Relaxed structures from a DFT study of gaseous AsH2(NEt2); name: (diethylamino)arsine

They can include metastable forms and fragments. An ion may have rearranged or come apart. Learned potentials proposed many of the starting structures.

The neutral form of AsH2(NEt2) (1 As, 4 C, 12 H and 1 N atoms, singlet), relaxed in ωB97X-D3(BJ):
18
pbc="F F F"
As 0.883 -0.088 1.901
H 0.836 1.374 2.313
H -0.57 -0.315 2.34
C -0.794 2.206 0.073
C -0.616 0.761 -0.376
N 0.63 0.16 0.091
C 1.071 -0.99 -0.7
C 0.156 -2.215 -0.648
H -1.681 2.645 -0.409
H 0.088 2.807 -0.2
H -0.937 2.281 1.161
H -1.502 0.169 -0.064
H -0.594 0.732 -1.48
H 1.183 -0.654 -1.747
H 2.079 -1.27 -0.355
H -0.85 -1.988 -1.034
H 0.048 -2.582 0.387
H 0.57 -3.036 -1.254

The cation of AsH2(NEt2) (1 As, 4 C, 12 H and 1 N atoms, charge +1, doublet), relaxed in ωB97X-D3(BJ):
18
pbc="F F F"
As -0.113 -0.533 2.252
H 1.323 -0.151 2.549
H -0.731 0.793 2.642
C -0.736 2.103 -0.377
C -1.093 0.619 -0.219
N 0 -0.091 0.434
C 1.045 -0.675 -0.395
C 0.66 -2.093 -0.841
H -1.57 2.613 -0.881
H 0.169 2.235 -0.989
H -0.577 2.578 0.602
H -2.002 0.503 0.389
H -1.267 0.152 -1.201
H 1.182 -0.017 -1.267
H 1.98 -0.691 0.183
H -0.277 -2.093 -1.417
H 0.547 -2.765 0.023
H 1.46 -2.488 -1.484

The anion of AsH2(NEt2) (1 As, 4 C, 12 H and 1 N atoms, charge -1, doublet), relaxed in ωB97X-D3(BJ):
18
pbc="F F F"
As -1.367 -1.47 -1.271
H -2.527 -0.483 -1.222
H -0.797 -0.842 -2.539
C -1.249 -0.511 2.141
C 0.069 -0.462 1.372
N -0.066 0.262 0.136
C 1.209 0.353 -0.525
C 1.175 1.346 -1.686
H -1.136 -1.026 3.113
H -1.619 0.512 2.322
H -2.015 -1.043 1.554
H 0.841 0.023 2.022
H 0.436 -1.512 1.229
H 1.998 0.685 0.196
H 1.577 -0.636 -0.906
H 2.154 1.411 -2.196
H 0.901 2.348 -1.316
H 0.416 1.044 -2.423

The neutral form of AsH(NEt2) (1 As, 4 C, 11 H and 1 N atoms, doublet), relaxed in ωB97X-D3(BJ):
17
pbc="F F F"
As -0.203 -0.007 2.48
H 0.991 0.924 2.663
C 0.205 2.125 -0.411
C 0.846 0.773 -0.101
N -0.018 -0.103 0.676
C -0.951 -0.94 -0.066
C -0.301 -2.206 -0.622
H -0.739 1.999 -0.965
H 0.878 2.75 -1.02
H -0.02 2.664 0.523
H 1.116 0.258 -1.039
H 1.787 0.922 0.452
H -1.782 -1.216 0.604
H -1.403 -0.351 -0.886
H -1.033 -2.806 -1.185
H 0.098 -2.821 0.199
H 0.531 -1.965 -1.301

The cation of AsH(NEt2) (1 As, 4 C, 11 H and 1 N atoms, charge +1, singlet), relaxed in ωB97X-D3(BJ):
17
pbc="F F F"
As 1.866 1.115 -0.028
H 1.345 2.345 -0.762
C -1.323 0.515 -1.69
C -0.97 1.048 -0.306
N 0.288 0.447 0.205
C 0.108 -0.841 0.91
C 1.398 -1.514 1.33
H -1.438 -0.578 -1.693
H -0.554 0.793 -2.427
H -2.279 0.954 -2.012
H -0.846 2.139 -0.323
H -1.755 0.811 0.427
H -0.53 -0.627 1.784
H -0.476 -1.488 0.237
H 2.038 -1.758 0.467
H 1.156 -2.459 1.837
H 1.974 -0.901 2.042

The anion of AsH(NEt2) (1 As, 4 C, 11 H and 1 N atoms, charge -1, singlet), relaxed in ωB97X-D3(BJ):
17
pbc="F F F"
As -1.787 0.484 1.088
H -1.872 -1.022 1.471
C 1.461 0.892 1.825
C 0.977 -0.171 0.844
N -0.17 0.256 0.058
C -0.329 -0.595 -1.111
C -1.214 0.023 -2.187
H 2.327 0.525 2.405
H 1.759 1.805 1.282
H 0.646 1.156 2.516
H 1.81 -0.41 0.149
H 0.762 -1.113 1.403
H 0.674 -0.782 -1.549
H -0.736 -1.598 -0.834
H -2.212 0.232 -1.771
H -1.315 -0.658 -3.052
H -0.782 0.977 -2.535
